Relaxed structures: Pnma ScAlO3(001) on Cmc21 Y3GaO6(110)

1 cell of ScAlO3(001) on 1 of Y3GaO6(110), with [100] along [001]; the film is strained by +3.3% and −1.5% in the plane and −0.4% along its normal. The learned potential PET-MAD placed the film on the substrate, for up to three pairs of terminations. DFT then relaxed up to 6 Å on each side of the interface, with the rest of the substrate held and the rest of the film rigid, and the same atoms of each slab alone.

The interface (16 Al, 6 Ga, 84 O, 16 Sc and 18 Y atoms), relaxed in r2SCAN+rVV10:
140
Lattice="5.3959 0 0 0 7.0733 0 0 0 53.76" pbc="T T F"
O 1.513 6.769 7.103
O 1.373 2.819 7.346
Y 2.256 4.748 7.384
Ga 2.205 1.254 7.835
O 3.992 1.378 8.165
O 3.93 4.736 8.649
Y 5.176 6.663 8.76
O 1.176 4.93 9.207
Y 5.353 3.001 9.293
O 1.268 1.089 9.524
O 3.994 6.801 10.657
Y 2.69 4.803 10.821
O 3.917 2.923 11.03
O 1.214 3.186 11.33
Y 2.436 1.34 11.431
O 1.395 6.394 12.046
Ga 4.977 6.576 12.207
O 4.008 5.096 12.812
Y 5.145 3.146 12.935
O 4.201 0.837 13.271
O 1.503 1.512 13.81
Y 2.447 6.276 14.146
O 1.31 4.327 14.27
Ga 2.279 2.847 14.874
O 4.099 3.04 15.028
Y 5.145 1.023 15.598
O 3.918 6.235 15.766
O 1.22 6.527 15.998
Y 0 4.613 16.282
O 1.31 2.587 16.452
O 4.008 1.337 17.526
Y 2.698 6.385 17.695
O 3.918 4.471 17.979
O 1.22 4.762 18.211
Y 2.447 2.901 18.38
O 1.402 0.884 18.949
Ga 4.977 1.077 19.103
O 4.008 6.67 19.707
Y 5.145 4.721 19.831
O 4.201 2.412 20.167
O 1.503 3.087 20.706
Y 2.447 0.778 21.042
O 1.31 5.902 21.166
Ga 2.27 4.41 21.763
O 4.086 4.601 21.946
Y 5.139 2.614 22.577
O 3.906 0.778 22.666
O 1.224 1.048 22.894
Y 5.384 6.215 23.112
O 1.326 4.124 23.341
Y 2.676 0.904 24.606
O 4.078 2.788 24.632
O 3.89 6.073 24.787
O 1.234 6.324 24.979
Y 2.438 4.44 25.285
O 1.404 2.441 25.963
Ga 4.946 2.616 26.315
Y 5.205 6.202 26.538
O 3.929 1.065 26.946
O 4.051 4.219 26.98
O 1.344 4.794 27.445
O 1.086 0.438 27.92
Sc 2.023 2.389 28.057
O 5.371 2.62 28.336
Sc 2.324 6.077 28.663
Al 4.833 0.903 28.769
Al 4.7 4.251 28.76
O 4.435 6.103 28.88
O 3.081 1.232 29.542
O 2.998 3.89 29.509
O 0.176 4.127 30.348
O 0.192 1.067 30.412
O 1.747 6.104 30.567
Al 1.935 0.827 31.126
Sc 4.234 2.575 31.078
Al 1.917 4.295 31.106
Sc 5.08 6.106 31.277
O 2.178 2.564 31.705
O 3.58 0.363 32.078
O 3.586 4.751 32.062
O 0.923 0.359 32.711
O 0.917 4.757 32.695
O 4.874 2.559 33.009
Sc 2.351 6.097 33.499
Al 4.637 0.791 33.599
Al 4.638 4.328 33.598
Sc 1.528 2.56 33.698
O 4.402 6.096 34.187
O 2.976 1.223 34.524
O 2.977 3.895 34.525
O 0.279 1.224 35.125
O 0.28 3.895 35.125
O 1.703 6.096 35.462
Sc 4.226 2.56 35.951
Al 1.939 0.791 36.05
Al 1.94 4.329 36.052
Sc 5.048 6.096 36.151
O 2.176 2.559 36.64
O 3.599 0.358 36.977
O 3.6 4.761 36.977
O 0.901 0.358 37.577
O 0.903 4.76 37.579
O 4.874 2.559 37.915
Sc 2.351 6.097 38.404
Al 4.637 0.791 38.504
Al 4.638 4.328 38.504
Sc 1.528 2.56 38.604
O 4.402 6.096 39.092
O 2.976 1.223 39.429
O 2.977 3.895 39.431
O 0.279 1.224 40.031
O 0.28 3.895 40.031
O 1.703 6.096 40.368
Sc 4.226 2.56 40.857
Al 1.939 0.791 40.956
Al 1.94 4.329 40.958
Sc 5.048 6.096 41.057
O 2.176 2.559 41.546
O 3.611 0.348 41.867
O 3.611 4.773 41.868
O 0.897 0.344 42.471
O 0.898 4.776 42.471
O 4.88 2.559 42.835
Sc 2.39 6.096 43.225
Al 4.663 0.796 43.427
Al 4.663 4.323 43.428
Sc 1.525 2.559 43.559
O 4.394 6.095 44.001
O 2.938 1.116 44.232
O 2.937 4.004 44.231
O 0.339 1.208 44.955
O 0.339 3.91 44.956
Al 2.092 0.813 45.836
Al 2.092 4.306 45.836
Sc 4.269 2.559 45.937
O 1.553 6.096 45.881
Sc 4.808 6.097 45.992
O 2.144 2.559 46.353
O 3.765 0.602 46.654
O 3.762 4.518 46.654

The strained slab of Pnma ScAlO3(001) alone (16 Al, 48 O and 16 Sc atoms), relaxed in r2SCAN+rVV10:
80
Lattice="5.3959 0 0 0 7.0733 0 0 0 32" pbc="T T F"
O 1.06 0.597 6.638
O 1.06 4.521 6.64
O 4.849 2.559 6.938
Sc 1.566 2.559 7.337
Sc 2.12 6.096 7.286
O 4.263 6.095 7.436
Al 4.797 0.811 7.457
Al 4.797 4.306 7.457
O 3.037 1.205 8.322
O 3.037 3.912 8.322
O 0.243 1.124 9.057
O 0.243 3.993 9.057
O 1.688 6.095 9.277
Sc 4.22 2.558 9.724
Al 1.963 0.796 9.849
Al 1.964 4.32 9.85
Sc 5.091 6.095 10.059
O 2.185 2.558 10.447
O 3.597 0.345 10.8
O 3.597 4.772 10.8
O 0.913 0.348 11.413
O 0.914 4.769 11.413
O 4.872 2.558 11.733
Sc 2.349 6.096 12.223
Al 4.636 0.79 12.323
Al 4.636 4.326 12.323
Sc 1.526 2.559 12.422
O 4.4 6.095 12.911
O 2.974 1.222 13.248
O 2.975 3.894 13.249
O 0.277 1.222 13.85
O 0.278 3.894 13.85
O 1.701 6.095 14.187
Sc 4.224 2.558 14.675
Al 1.937 0.789 14.775
Al 1.938 4.327 14.776
Sc 5.047 6.095 14.875
O 2.174 2.558 15.364
O 3.598 0.357 15.701
O 3.599 4.76 15.701
O 0.899 0.357 16.302
O 0.901 4.759 16.303
O 4.872 2.558 16.639
Sc 2.349 6.096 17.129
Al 4.636 0.79 17.228
Al 4.636 4.326 17.228
Sc 1.526 2.559 17.328
O 4.4 6.095 17.817
O 2.974 1.222 18.154
O 2.975 3.894 18.155
O 0.277 1.222 18.755
O 0.278 3.894 18.755
O 1.701 6.095 19.092
Sc 4.224 2.558 19.581
Al 1.937 0.789 19.68
Al 1.938 4.327 19.682
Sc 5.047 6.095 19.781
O 2.174 2.558 20.27
O 3.609 0.346 20.592
O 3.609 4.771 20.592
O 0.896 0.343 21.195
O 0.896 4.774 21.195
O 4.878 2.558 21.559
Sc 2.388 6.095 21.949
Al 4.661 0.795 22.152
Al 4.662 4.322 22.152
Sc 1.523 2.558 22.284
O 4.393 6.094 22.725
O 2.937 1.115 22.956
O 2.935 4.003 22.956
O 0.338 1.207 23.679
O 0.337 3.909 23.68
Al 2.091 0.812 24.56
Al 2.091 4.305 24.56
O 1.552 6.095 24.605
Sc 4.268 2.558 24.661
Sc 4.806 6.096 24.717
O 2.142 2.558 25.077
O 3.763 0.601 25.378
O 3.76 4.517 25.378
